Relaxed surfaces of Pd7Se4 (P21212)

Miller indices refer to the conventional cell with roughly a = 7.0 Å, b = 10.4 Å, c = 5.3 Å. A slab's termination, or an adsorbate's site, needn't be the most stable one. Unless it was free, the lattice is the bulk crystal's, which may come from another functional.

A (001) slab with Pd5Se10 beyond the crystal's formula (54 Pd and 38 Se atoms), relaxed in r2SCAN:
92
Lattice="12.5247 0 0 4.6141 11.6438 0 0 0 26.7" pbc="T T F"
Se 11.363 10.916 7.756
Se 12.589 8.802 7.988
Se 10.099 2.672 8.112
Se 4.492 3.207 8.065
Se 6.875 8.93 8.093
Pd 9.058 10.023 8.317
Pd 6.216 4.904 8.528
Pd 8.145 1.216 8.712
Se 12.369 0.02 9.126
Se 8.348 5.883 9.145
Se 14.364 11.29 9.516
Se 3.486 0.143 9.72
Se 4.62 6.313 9.653
Pd 11.822 2.38 9.834
Se 12.185 5.867 9.771
Pd 14.305 8.809 9.8
Pd 5.944 2.725 9.938
Pd 2.859 2.964 9.858
Pd 14.685 5.809 9.943
Pd 11.199 8.424 9.916
Pd 5.243 9.389 9.85
Pd 8.95 3.599 9.967
Pd 10.674 11.414 10.035
Pd 7.996 8.137 10.079
Pd 9.992 1.129 11.405
Pd 12.815 10.457 11.436
Pd 0.039 0.047 11.543
Se 1.129 2.488 11.505
Pd 11.1 4.515 11.493
Pd 4.301 4.657 11.523
Pd 7.218 10.398 11.546
Pd 4.342 1.349 11.645
Pd 5.9 7.226 11.564
Se 16.014 9.115 11.569
Pd 8.481 5.826 11.663
Pd 12.908 7.197 11.698
Se 7.297 3.494 11.768
Se 9.752 8.067 11.794
Se 14.819 5.834 12.537
Se 10.927 11.642 12.516
Se 10.349 2.877 13.166
Pd 2.18 1.023 13.251
Pd 8.008 1.76 13.322
Pd 13.164 4.111 13.31
Se 6.611 8.756 13.33
Pd 14.935 10.577 13.289
Se 4.285 3.034 13.441
Pd 6.303 5.038 13.414
Pd 10.842 6.612 13.423
Pd 3.946 7.543 13.419
Pd 9.234 9.876 13.367
Se 13.007 8.861 13.495
Se 17.133 11.633 14.069
Se 8.576 5.832 14.275
Se 8.998 0.194 14.924
Pd 11.958 2.289 14.923
Se 8.263 11.526 14.869
Pd 6.299 0.123 15.06
Pd 2.501 3.008 15.145
Pd 14.758 5.823 15.129
Pd 11.196 8.747 15.148
Pd 4.977 9.446 15.122
Pd 5.983 3.075 15.229
Pd 8.961 3.508 15.242
Se 12.2 5.542 15.158
Se 4.969 6.083 15.176
Pd 8.106 8.126 15.25
Pd 14.652 8.593 15.335
Pd 0.203 0.137 16.597
Pd 4.315 1.44 16.623
Pd 10.129 1.286 16.71
Pd 7.329 10.324 16.688
Pd 12.765 10.424 16.707
Pd 8.892 5.821 16.824
Se 13.361 2.646 16.902
Pd 11.142 4.182 16.895
Pd 4.139 4.461 16.865
Pd 12.757 7.263 16.886
Pd 5.888 7.585 16.909
Se 9.789 8.097 17.036
Se 7.327 3.857 17.122
Se 3.56 8.275 17.281
Se 6.268 0.237 17.528
Se 14.825 6.004 17.591
Pd 8.011 1.801 18.149
Pd 15.221 10.36 18.05
Pd 2.11 1.141 18.343
Se 3.951 2.754 18.601
Se 13.131 9.028 18.583
Se 10.241 2.735 18.651
Se 6.586 9.185 18.662
Se 4.987 11.031 18.909

A (001) slab with Pd3Se6 beyond the crystal's formula (24 Pd and 18 Se atoms), relaxed in r2SCAN:
42
Lattice="7.0384 0 0 0 10.36 0 0 0 26.8339" pbc="T T F"
Se 5.726 8.414 7.575
Se 5.781 2.049 8.94
Pd 6.758 10.182 9.142
Pd 5.912 6.385 9.225
Se 1.036 7.961 9.209
Pd 4.388 8.896 9.468
Se 3.823 5.209 9.905
Pd 4.06 2.694 10.611
Se 0.154 4.872 10.62
Pd 0.41 2.321 10.678
Se 3.378 0.237 10.784
Pd 2.733 7.418 10.938
Pd 6.456 8.139 11.096
Se 7.001 0.125 11.841
Se 2.228 2.855 12.336
Pd 3.569 5.065 12.397
Pd 6.096 3.794 12.549
Pd 0.762 6.331 12.492
Se 4.634 7.55 12.605
Pd 2.141 9.523 12.596
Pd 4.799 0.934 12.699
Pd 1.279 4.246 14.135
Pd 5.66 6.017 14.237
Se 1.115 7.99 14.229
Pd 2.577 1.386 14.285
Pd 4.282 9.209 14.342
Pd 0.049 0.115 14.436
Se 5.747 2.325 14.498
Se 3.482 5.055 14.993
Pd 2.937 7.401 15.738
Pd 6.252 8.122 15.896
Se 6.897 4.943 16.05
Se 3.673 0.308 16.214
Pd 0.54 2.486 16.223
Pd 3.929 2.859 16.156
Se 0.303 10.331 16.929
Pd 0.869 6.644 17.365
Se 4.555 7.579 17.625
Pd 2.392 9.155 17.609
Pd 3.239 5.358 17.692
Se 2.262 3.131 17.894
Se 2.207 7.126 19.259

A (001) slab with Pd5Se8 beyond the crystal's formula (54 Pd and 36 Se atoms), relaxed in r2SCAN:
90
Lattice="10.36 0 0 0 14.0768 0 0 0 24.9487" pbc="T T F"
Se 5.022 0.036 7.125
Se 10.009 3.146 7.275
Se 9.731 10.017 7.468
Se 4.797 7.068 7.566
Pd 2.728 13.411 7.623
Pd 8.732 1.172 8.119
Pd 2.477 6.704 8.112
Se 0.322 13.771 8.153
Se 0.062 6.733 8.314
Pd 4.118 9.196 8.457
Se 7.671 8.963 8.628
Se 2.899 11.256 8.711
Se 7.324 2.927 8.892
Se 2.734 4.427 8.891
Pd 6.589 13.609 8.896
Pd 4.033 1.102 9.046
Pd 1.062 2.168 8.977
Pd 9.351 11.784 9.021
Pd 5.054 3.741 9.09
Pd 9.197 4.682 9.06
Pd 0.929 9.051 9.065
Pd 6.318 6.244 9.194
Pd 6.34 10.851 9.323
Pd 4.277 12.579 10.334
Pd 5.801 8.484 10.592
Pd 8.96 9.525 10.614
Pd 1.367 11.372 10.618
Se 8.074 13.021 10.649
Pd 0.118 13.996 10.643
Pd 6.182 1.599 10.683
Se 2.395 1.288 10.801
Pd 9.033 2.544 10.828
Pd 1.242 4.353 10.838
Pd 3.984 5.734 10.837
Pd 10.306 6.88 10.819
Se 2.321 7.959 10.816
Se 7.988 5.861 10.901
Se 4.959 10.533 11.6
Se 5.191 3.676 11.735
Pd 7.315 11.235 12.191
Pd 2.449 13.461 12.346
Se 5.105 14.065 12.26
Pd 8.031 0.571 12.434
Se 10.316 10.499 12.39
Pd 2.851 2.948 12.514
Pd 7.833 7.809 12.472
Pd 2.653 9.787 12.477
Pd 7.629 4.135 12.602
Se 5.136 7.097 12.559
Se 10.285 3.531 12.689
Pd 2.135 6.361 12.758
Se 0.011 13.92 13.214
Se 10.139 7.063 13.349
Se 2.808 11.735 14.048
Pd 3.853 0.975 14.121
Se 7.575 2.231 14.148
Se 7.501 9.637 14.133
Pd 5.126 10.716 14.13
Pd 9.164 11.862 14.112
Pd 6.422 13.243 14.111
Pd 1.002 1.92 14.265
Pd 5.298 3.6 14.306
Se 2.894 4.575 14.3
Pd 6.547 6.224 14.331
Pd 3.78 8.071 14.334
Pd 0.621 9.112 14.356
Pd 9.457 5.018 14.615
Pd 1.16 6.745 15.625
Pd 1.138 11.352 15.754
Pd 9.213 2.417 15.902
Pd 4.171 5.812 15.928
Pd 6.109 8.545 15.884
Pd 4.017 12.914 15.889
Pd 10.234 13.855 15.859
Pd 6.242 1.351 15.972
Se 2.144 0.592 16.057
Pd 1.409 3.987 16.053
Se 7.914 13.169 16.058
Se 8.079 6.34 16.238
Se 2.491 8.633 16.321
Pd 9.298 8.4 16.492
Se 5.242 10.863 16.634
Pd 3.552 2.347 16.83
Se 5.502 3.825 16.796
Pd 7.657 10.892 16.837
Pd 7.908 4.185 17.326
Se 9.977 10.528 17.383
Se 4.551 7.579 17.48
Se 4.829 0.373 17.674
Se 10.202 3.484 17.824

A (001) slab with Pd3Se8 beyond the crystal's formula (52 Pd and 36 Se atoms), relaxed in r2SCAN:
88
Lattice="7.0384 0 0 0 20.72 0 0 0 24.9487" pbc="T T F"
Se 0.392 15.217 7.196
Se 6.976 5.647 7.316
Se 3.156 1.048 7.354
Se 3.023 10.734 7.469
Pd 6.5 7.978 7.815
Se 2.529 14.488 8.075
Se 6.865 20.669 8.161
Se 6.791 10.358 8.329
Pd 1.358 12.321 8.354
Se 5.123 17.848 8.624
Se 2.12 3.128 8.712
Pd 0.489 17.027 8.83
Pd 2.186 20.202 8.862
Pd 4.843 1.077 9.036
Se 4.456 7.409 9.006
Pd 6.375 13.983 8.97
Pd 6.37 4.091 9.059
Pd 3.644 5.054 9.131
Pd 2.079 9.294 9.183
Pd 4.614 11.18 9.201
Pd 1.089 6.476 9.276
Pd 3.097 16.634 9.324
Pd 1.531 14.579 10.387
Pd 4.512 19.365 10.419
Pd 5.591 16.258 10.539
Se 1.269 18.565 10.495
Pd 7.011 0.1 10.611
Pd 2.56 1.58 10.579
Se 5.921 2.436 10.769
Pd 5.699 6.183 10.821
Pd 6.929 10.297 10.834
Pd 2.435 11.623 10.761
Se 5.749 12.587 10.811
Pd 1.479 4.323 10.876
Pd 4.4 8.959 10.909
Se 1.276 8.021 11.106
Se 3.548 15.398 11.616
Se 3.581 5.225 11.78
Se 3.518 0.016 12.225
Pd 2.954 17.901 12.183
Pd 6.492 18.348 12.164
Se 0.057 15.401 12.313
Pd 4.145 2.852 12.433
Pd 0.536 12.828 12.436
Pd 0.626 2.328 12.515
Pd 4.055 13.072 12.512
Se 3.576 10.499 12.636
Se 7.037 5.164 12.724
Pd 2.973 7.552 12.785
Pd 6.474 8 12.766
Se 0.062 20.675 13.169
Se 0.028 10.503 13.332
Se 4.795 17.879 13.842
Pd 0.881 16.941 14.039
Pd 4.998 0.857 14.073
Se 2.23 13.313 14.138
Pd 3.41 15.603 14.115
Pd 2.179 19.718 14.127
Se 2.402 2.744 14.18
Pd 5.954 14.277 14.187
Pd 3.492 5.08 14.338
Pd 6.079 3.6 14.37
Pd 2.072 9.642 14.41
Pd 0.993 6.535 14.53
Se 4.788 7.335 14.453
Pd 5.05 11.321 14.562
Pd 6.616 9.266 15.625
Pd 1.095 14.72 15.748
Pd 4.608 19.424 15.673
Pd 0.125 0.126 15.818
Pd 5.598 16.606 15.765
Pd 2.851 1.089 15.89
Pd 1.324 4.103 15.913
Se 0.937 18.491 15.943
Pd 2.856 11.917 15.978
Pd 5.705 5.698 16.086
Pd 4.008 8.873 16.118
Se 5.639 2.052 16.237
Se 1.603 8.052 16.324
Pd 4.877 13.579 16.595
Se 3.272 15.542 16.62
Se 3.346 5.231 16.787
Se 6.048 11.412 16.874
Pd 2.981 17.922 17.134
Se 6.543 15.166 17.48
Se 6.675 4.132 17.594
Se 3.457 20.254 17.633
Se 3.911 10.683 17.752

A (001) slab with Se8 beyond the crystal's formula (56 Pd and 40 Se atoms), relaxed in r2SCAN:
96
Lattice="12.5247 0 0 4.6141 11.6438 0 0 0 28.2266" pbc="T T F"
Se 6.708 3.032 7.657
Se 11.258 10.833 8.391
Se 4.411 3.234 8.628
Se 12.992 9.005 8.663
Se 10.183 2.762 8.822
Se 6.816 8.923 8.816
Pd 7.921 1.51 9.089
Pd 6.142 4.94 9.118
Pd 9.086 9.892 9.064
Pd 14.979 10.53 9.211
Se 12.425 0.05 9.786
Se 8.312 5.826 9.816
Se 3.575 0.139 10.348
Se 12.218 5.765 10.367
Se 4.588 6.251 10.48
Pd 11.413 8.386 10.527
Pd 11.843 2.364 10.587
Pd 5.179 9.403 10.574
Se 8.99 0.13 10.723
Pd 2.923 2.787 10.652
Pd 5.757 2.885 10.74
Pd 8.99 3.568 10.726
Pd 14.676 5.641 10.688
Pd 10.784 11.466 10.7
Pd 7.921 8.087 10.778
Pd 14.304 8.543 10.791
Pd 11.143 4.562 12.229
Pd 7.255 10.444 12.166
Pd 0.023 0.042 12.274
Se 1.136 2.413 12.293
Pd 4.23 4.58 12.342
Pd 5.836 7.24 12.337
Pd 12.755 10.172 12.338
Pd 4.375 1.215 12.388
Pd 9.993 1.473 12.388
Pd 8.492 5.819 12.352
Pd 12.869 6.93 12.43
Se 9.803 8.048 12.358
Se 15.989 9.194 12.389
Se 7.293 3.492 12.491
Se 10.943 11.626 13.293
Se 2.325 5.807 13.4
Se 6.751 8.81 13.916
Pd 9.261 9.89 14.024
Pd 14.883 10.738 13.978
Pd 2.218 0.941 14.097
Pd 7.929 1.819 14.144
Se 10.567 3.074 14.102
Pd 13.144 4.114 14.125
Pd 6.264 5.048 14.091
Se 4.171 2.905 14.198
Pd 10.791 6.677 14.215
Pd 3.909 7.638 14.236
Se 12.663 8.628 14.222
Se 4.634 11.591 14.837
Se 8.553 5.803 14.948
Se 8.963 0.246 15.704
Pd 12.103 2.176 15.811
Pd 8.204 8.102 15.805
Pd 14.426 8.736 15.839
Pd 5.306 9.39 15.795
Se 8.31 11.374 15.793
Pd 6.306 0.071 15.862
Pd 5.925 3.052 15.869
Se 4.944 6.07 15.87
Pd 2.494 2.957 16.002
Pd 8.98 3.563 15.974
Se 12.21 5.601 16.01
Pd 14.801 5.831 15.964
Pd 11.048 8.757 16.064
Pd 4.377 1.431 17.415
Pd 0.217 0.023 17.505
Pd 10.044 1.466 17.483
Pd 6.183 7.401 17.456
Se 16.06 9.223 17.476
Pd 12.81 10.398 17.486
Pd 11.18 4.054 17.601
Pd 8.697 5.915 17.56
Pd 12.925 7.335 17.65
Pd 4.209 4.495 17.663
Pd 7.398 10.031 17.667
Se 13.437 2.54 17.82
Se 7.26 3.823 17.772
Se 9.473 8.269 17.893
Se 6.327 0.208 18.363
Se 14.866 5.961 18.492
Pd 7.955 1.884 19.082
Pd 4.126 7.522 19.068
Pd 15.125 10.661 19.146
Pd 2.292 1.035 19.166
Se 4.054 2.763 19.389
Se 13.144 9.023 19.411
Se 10.185 2.847 19.594
Se 6.274 8.818 19.58
Se 5.182 11.073 19.852
Se 9.493 0.666 20.588

A (001) slab with Se2 beyond the crystal's formula (28 Pd and 18 Se atoms), relaxed in r2SCAN:
46
Lattice="7.0384 0 0 0 10.36 0 0 0 24.9487" pbc="T T F"
Se 0.082 4.95 7.215
Se 4.122 10 7.209
Pd 0.702 2.582 7.624
Pd 6.053 8.706 8.11
Se 0.54 0.212 8.198
Se 2.811 2.743 8.781
Se 4.266 7.321 8.83
Pd 2.46 9.148 8.839
Pd 3.47 5.046 8.87
Pd 4.939 1.021 9.025
Pd 0.723 6.489 8.975
Pd 6.07 3.934 9.122
Pd 1.432 4.199 10.574
Pd 5.547 6.158 10.636
Pd 0.16 0.054 10.699
Se 1.219 8.066 10.714
Pd 2.686 1.31 10.778
Pd 4.482 8.997 10.756
Se 5.79 2.332 10.884
Se 3.449 5.175 11.666
Se 7.015 5.125 12.364
Pd 6.469 8.036 12.389
Pd 0.627 2.355 12.49
Pd 2.892 7.535 12.459
Pd 4.089 2.856 12.559
Se 3.542 10.305 12.585
Se 0.07 10.355 13.283
Se 4.767 7.512 14.065
Se 2.301 2.886 14.234
Pd 6.075 3.817 14.193
Pd 3.36 5.234 14.249
Pd 0.833 6.49 14.171
Pd 5.011 0.978 14.312
Pd 2.087 9.379 14.375
Pd 4.488 9.114 15.827
Pd 5.618 6.201 15.924
Pd 2.797 1.309 15.974
Se 6.291 2.141 16.119
Pd 1.059 3.968 16.11
Pd 0.049 10.226 16.079
Se 0.708 7.923 16.168
Pd 4.505 3.526 16.838
Se 2.979 5.392 16.751
Pd 2.817 7.762 17.325
Se 6.435 4.82 17.74
Se 3.437 10.13 17.734

A (001) slab with Pd2Se4 beyond the crystal's formula (30 Pd and 20 Se atoms), relaxed in r2SCAN:
50
Lattice="7.0384 0 0 0 10.36 0 0 0 26.7" pbc="T T F"
Se 0.646 5.653 7.926
Pd 3.529 2.335 8.015
Se 4.491 4.532 7.978
Se 3.446 10.259 7.987
Pd 6.889 7.994 8.43
Pd 2.958 6.362 8.642
Se 6.933 10.306 9.057
Pd 6.509 4.018 9.528
Se 1.67 2.702 9.574
Se 4.823 7.473 9.734
Pd 2.128 9.301 9.787
Pd 4.714 0.766 9.895
Pd 3.746 3.984 10.304
Pd 0.824 6.438 10.277
Pd 2.373 1.332 11.439
Pd 6.937 0.046 11.55
Se 5.737 2.389 11.481
Pd 5.562 5.973 11.532
Pd 4.329 8.99 11.547
Pd 1.346 4.181 11.63
Se 1.227 8.184 11.779
Se 3.399 5.202 12.596
Pd 6.35 7.957 13.234
Se 3.415 0.11 13.279
Pd 3.922 2.828 13.252
Pd 0.403 2.352 13.448
Se 6.934 5.07 13.421
Pd 2.831 7.583 13.466
Se 6.918 10.338 14.104
Se 4.746 7.356 14.921
Pd 4.865 0.999 15.07
Se 2.218 2.791 15.219
Pd 3.418 5.134 15.15
Pd 0.81 6.55 15.153
Pd 2.043 9.567 15.168
Pd 5.892 3.848 15.261
Pd 0.227 1.196 16.396
Pd 4.343 9.102 16.423
Pd 1.195 4.414 16.805
Pd 5.648 6.239 16.913
Se 1.304 8.067 16.966
Se 5.189 2.478 17.126
Pd 2.989 1.162 17.172
Se 3.413 5.234 17.643
Pd 6.477 9.178 18.058
Pd 3.37 7.546 18.27
Se 0.971 0.648 18.722
Pd 0.01 2.845 18.685
Se 6.966 5.282 18.713
Se 4.165 9.887 18.774

A (001) slab with Se6 beyond the crystal's formula (28 Pd and 22 Se atoms), relaxed in r2SCAN:
50
Lattice="7.0384 0 0 0 10.36 0 0 0 28.2266" pbc="T T F"
Se 1.33 8.573 7.342
Se 2.678 5.439 8.282
Se 0.224 5.393 8.681
Pd 3.097 7.795 8.781
Se 3.397 10.266 8.814
Pd 6.72 7.949 8.991
Se 6.858 10.297 9.811
Se 2.103 2.989 10.446
Se 4.864 7.364 10.487
Pd 6.611 3.831 10.56
Pd 3.494 5.119 10.555
Pd 4.719 0.8 10.652
Pd 2.125 9.582 10.742
Pd 0.94 6.448 10.798
Pd 6.987 0.01 12.338
Pd 2.534 1.465 12.267
Se 5.801 2.327 12.329
Pd 5.751 5.932 12.281
Pd 4.409 8.942 12.297
Pd 1.481 4.256 12.446
Se 1.283 8.089 12.481
Se 3.572 5.239 13.299
Se 3.532 0.054 14.005
Pd 6.453 7.961 14.035
Pd 0.525 2.308 14.144
Pd 4.044 2.872 14.082
Se 0.013 5.126 14.221
Pd 2.934 7.58 14.192
Se 0.053 10.301 14.927
Se 4.802 7.451 15.745
Pd 5.001 0.924 15.781
Se 2.282 2.853 15.898
Pd 3.468 5.17 15.888
Pd 0.889 6.598 15.929
Pd 2.232 9.609 15.945
Pd 6.053 3.715 15.96
Pd 4.459 9.092 17.428
Pd 5.644 5.958 17.484
Pd 1.199 4.38 17.574
Pd 7.013 0.061 17.672
Pd 3.092 1.349 17.666
Se 1.345 8.176 17.74
Se 5.622 2.191 17.781
Se 3.339 5.243 18.416
Pd 3.201 7.591 19.235
Se 6.916 5.274 19.413
Pd 6.616 7.745 19.446
Se 3.744 10.147 19.545
Se 6.197 10.101 19.945
Se 4.849 6.967 20.885

A (001) slab with Pd4Se14 beyond the crystal's formula (60 Pd and 46 Se atoms), relaxed in r2SCAN:
106
Lattice="10.36 0 0 0 14.0768 0 0 0 28.2266" pbc="T T F"
Se 1.972 1.483 7.188
Se 1.865 8.486 7.375
Se 5.071 2.98 8.241
Se 8.284 12.521 8.195
Se 5.086 9.773 8.381
Se 5.463 0.536 8.629
Se 0.233 10.164 8.582
Pd 2.702 3.19 8.723
Se 0.22 3.379 8.739
Se 4.949 7.224 8.766
Pd 2.682 10.253 8.834
Pd 2.253 13.955 8.914
Pd 2.375 6.728 8.97
Pd 7.969 0.682 9.09
Pd 7.148 10.718 9.281
Se 10.334 0.096 9.846
Se 0.076 6.778 9.831
Pd 9.509 11.726 10.344
Se 7.643 2.716 10.457
Pd 5.31 3.76 10.514
Se 2.944 4.898 10.499
Se 7.622 8.711 10.48
Se 2.79 12.105 10.456
Pd 4.061 0.992 10.626
Pd 9.469 4.642 10.557
Pd 6.441 6.444 10.589
Pd 0.95 2.192 10.747
Pd 0.855 9.123 10.713
Pd 6.433 13.331 10.688
Pd 4.784 10.488 10.756
Pd 3.834 7.917 10.852
Pd 6.268 1.542 12.237
Pd 1.259 11.481 12.231
Pd 4.325 5.713 12.348
Se 8.034 5.718 12.339
Pd 10.35 6.876 12.341
Pd 8.994 9.453 12.283
Se 8.131 12.785 12.329
Pd 4.3 12.858 12.275
Pd 0.002 14.024 12.336
Se 2.432 1.258 12.442
Pd 1.412 4.446 12.357
Pd 6.078 8.548 12.371
Pd 9.08 2.578 12.461
Se 2.236 8.33 12.554
Se 5.235 3.58 13.272
Se 5.111 10.692 13.261
Se 5.361 0.097 14.032
Se 10.327 10.489 14.031
Pd 7.553 11.092 14.028
Pd 8.078 0.507 14.079
Pd 2.898 3.012 14.147
Pd 7.963 7.497 14.057
Pd 2.35 13.481 14.071
Se 0.181 3.422 14.195
Pd 7.53 4.115 14.156
Pd 2.373 6.504 14.198
Se 5.147 7.107 14.196
Pd 2.783 10.099 14.17
Se 10.291 6.904 14.966
Se 0.055 14.016 14.954
Se 7.416 9.266 15.672
Pd 3.9 0.941 15.766
Se 7.612 2.261 15.784
Pd 5.182 3.572 15.891
Se 2.951 4.811 15.897
Pd 3.814 8.143 15.943
Pd 0.898 9.048 15.855
Pd 5.17 10.72 15.886
Se 2.854 11.878 15.888
Pd 9.505 11.883 15.878
Pd 6.592 13.15 15.869
Pd 1.088 1.977 15.99
Pd 9.48 4.738 15.952
Pd 6.439 6.115 15.996
Pd 9.014 9.679 17.374
Pd 6.13 1.327 17.48
Pd 1.253 4.265 17.539
Pd 9.964 7.108 17.471
Pd 6.035 8.473 17.514
Pd 9.241 2.527 17.6
Pd 1.261 11.152 17.637
Se 2.442 8.885 17.747
Se 8.124 12.698 17.727
Pd 4.289 12.954 17.67
Pd 0.13 13.836 17.713
Se 2.463 0.804 17.769
Se 7.97 5.491 17.77
Pd 4.329 5.87 17.883
Se 5.154 3.423 18.38
Se 5.256 10.818 18.395
Pd 1.968 6.878 18.946
Pd 2.789 2.838 19.137
Pd 7.433 3.641 19.313
Pd 7.555 10.868 19.257
Pd 7.862 7.343 19.392
Se 5.4 0.141 19.488
Pd 7.882 0.329 19.504
Se 10.129 10.372 19.461
Se 0.283 2.983 19.598
Se 5.413 7.432 19.645
Se 10.266 7.823 19.845
Se 10.251 0.54 19.986
Se 3.104 5.075 20.032
Se 7.045 9.11 20.852
Se 7.152 2.036 21.039

A (001) slab with Pd5Se6 beyond the crystal's formula (54 Pd and 34 Se atoms), relaxed in r2SCAN:
88
Lattice="7.0384 0 0 0 20.72 0 0 0 24.9487" pbc="T T F"
Se 6.853 5.301 7.091
Se 3.161 10.951 7.294
Pd 6.411 7.666 7.514
Se 6.323 16.099 7.579
Se 2.834 17.631 7.738
Se 6.786 10.067 8.075
Pd 1.146 12.098 8.216
Se 4.252 7.223 8.491
Pd 5.134 18.193 8.52
Se 6.473 20.21 8.488
Pd 4.092 15.717 8.609
Se 2.623 2.551 8.799
Pd 6.22 3.834 8.891
Pd 3.607 4.818 8.864
Pd 1.066 6.236 8.934
Pd 2.219 9.392 8.871
Pd 4.861 11.396 8.982
Pd 4.648 0.961 9.086
Se 2.693 13.687 9.095
Pd 6.478 14.234 9.143
Pd 0.763 17.253 9.118
Pd 2.699 19.612 9.181
Pd 5.662 6.107 10.377
Pd 4.52 8.853 10.371
Pd 1.483 4.051 10.565
Se 1.369 7.937 10.608
Pd 0.019 10.234 10.586
Se 5.968 2.298 10.739
Pd 2.837 11.824 10.738
Pd 0.105 0.063 10.834
Se 6.066 12.596 10.82
Pd 1.476 14.918 10.797
Pd 5.708 16.484 10.75
Pd 2.64 1.25 10.881
Se 1.381 18.628 11.012
Pd 4.746 19.425 10.969
Se 3.591 5.134 11.43
Se 3.634 15.67 11.865
Se 0.058 5.217 12.225
Pd 3.095 7.536 12.288
Pd 6.594 7.881 12.261
Se 3.623 10.111 12.286
Pd 4.216 2.887 12.429
Pd 0.867 12.713 12.421
Pd 0.697 2.293 12.52
Pd 4.386 13.187 12.528
Se 0.104 15.789 12.663
Pd 3.075 18.02 12.688
Pd 6.614 18.364 12.661
Se 3.577 20.683 12.724
Se 0.115 10.23 13.084
Se 0.072 0.046 13.519
Se 4.9 7.272 13.936
Pd 1.226 6.475 13.98
Pd 6.159 3.93 14.067
Pd 3.624 5.117 14.115
Se 2.547 13.304 14.129
Se 2.449 2.882 14.21
Pd 2.189 9.416 14.198
Pd 4.995 10.982 14.152
Pd 6.356 14.076 14.211
Se 4.888 17.963 14.341
Pd 5.002 1.129 14.384
Pd 3.539 15.666 14.363
Pd 1.001 17.047 14.578
Pd 2.143 19.794 14.572
Pd 6.218 6.288 15.768
Pd 4.283 8.647 15.831
Pd 2.958 11.666 15.806
Pd 1.129 4.219 15.862
Se 6.213 12.213 15.853
Pd 1.342 14.504 15.966
Pd 4.586 19.664 16.015
Pd 0.088 0.362 16.085
Pd 2.701 1.346 16.058
Pd 5.738 16.508 16.077
Se 6.142 2.629 16.15
Pd 0.572 10.183 16.34
Pd 1.615 7.707 16.428
Se 2.954 5.69 16.461
Se 0.733 18.677 16.458
Pd 4.665 13.802 16.733
Se 3.267 15.833 16.874
Se 6.354 8.269 17.21
Se 2.804 9.801 17.37
Pd 2.891 18.234 17.435
Se 6.68 14.949 17.655
Se 3.334 20.6 17.858

A (001) slab with Pd3Se4 beyond the crystal's formula (52 Pd and 32 Se atoms), relaxed in r2SCAN:
84
Lattice="7.0384 0 0 0 20.72 0 0 0 24.9487" pbc="T T F"
Se 0.395 15.312 7.236
Se 6.855 5.577 7.331
Se 3.039 10.786 7.466
Pd 6.403 7.93 7.81
Se 2.519 14.532 8.106
Se 6.823 10.332 8.302
Pd 1.365 12.353 8.357
Se 2.376 2.885 8.748
Se 5.112 18.041 8.783
Se 4.292 7.449 8.923
Pd 0.489 17.115 8.885
Pd 4.431 1.529 8.991
Pd 6.393 14.028 8.987
Pd 6.178 4.042 9.052
Pd 3.558 5.045 9.085
Pd 2.084 9.296 9.145
Pd 2.62 20.044 9.149
Pd 0.997 6.432 9.249
Pd 4.659 11.233 9.17
Pd 3.105 16.723 9.383
Pd 1.546 14.634 10.402
Se 1.213 18.679 10.523
Pd 7.02 0.126 10.64
Pd 5.612 16.318 10.606
Se 5.901 2.312 10.725
Pd 1.401 4.193 10.716
Pd 5.626 6.232 10.721
Pd 2.466 11.629 10.745
Pd 4.651 19.46 10.68
Pd 2.443 1.467 10.789
Pd 4.395 8.997 10.847
Pd 6.947 10.299 10.809
Se 5.784 12.603 10.81
Se 1.244 8.015 11.057
Se 3.528 5.186 11.642
Se 3.565 15.427 11.638
Pd 2.899 17.914 12.237
Se 0.08 15.408 12.339
Pd 6.533 18.368 12.275
Se 3.501 0.022 12.442
Pd 4.116 2.857 12.415
Pd 0.569 12.826 12.433
Pd 0.596 2.323 12.534
Se 7.02 5.158 12.506
Pd 4.089 13.074 12.516
Se 3.599 10.492 12.61
Pd 3.014 7.532 12.674
Pd 6.418 7.986 12.712
Se 0.046 10.473 13.311
Se 0.008 20.714 13.307
Se 4.763 17.885 13.892
Se 2.265 13.297 14.138
Pd 3.428 15.601 14.14
Pd 0.876 16.903 14.102
Pd 4.92 0.987 14.233
Se 2.381 2.868 14.224
Pd 5.962 3.713 14.159
Pd 5.985 14.271 14.204
Pd 2.106 19.668 14.228
Pd 3.501 5.054 14.309
Pd 1.132 6.44 14.269
Pd 2.093 9.582 14.343
Se 4.732 7.221 14.425
Pd 5.066 11.266 14.546
Pd 6.625 9.177 15.566
Pd 4.516 19.468 15.7
Pd 6.139 5.857 15.799
Pd 1.14 14.667 15.778
Pd 5.603 16.604 15.803
Pd 0.039 0.135 15.864
Pd 2.659 1.138 15.896
Pd 0.912 3.651 15.958
Pd 2.874 11.872 15.962
Se 0.773 18.451 16.026
Pd 4.008 8.785 16.064
Se 5.895 2.295 16.201
Se 1.592 7.859 16.166
Pd 4.884 13.547 16.592
Se 3.304 15.568 16.646
Se 6.038 11.368 16.843
Pd 2.884 17.97 17.139
Se 6.558 15.114 17.482
Se 3.336 20.323 17.617
Se 3.914 10.588 17.712
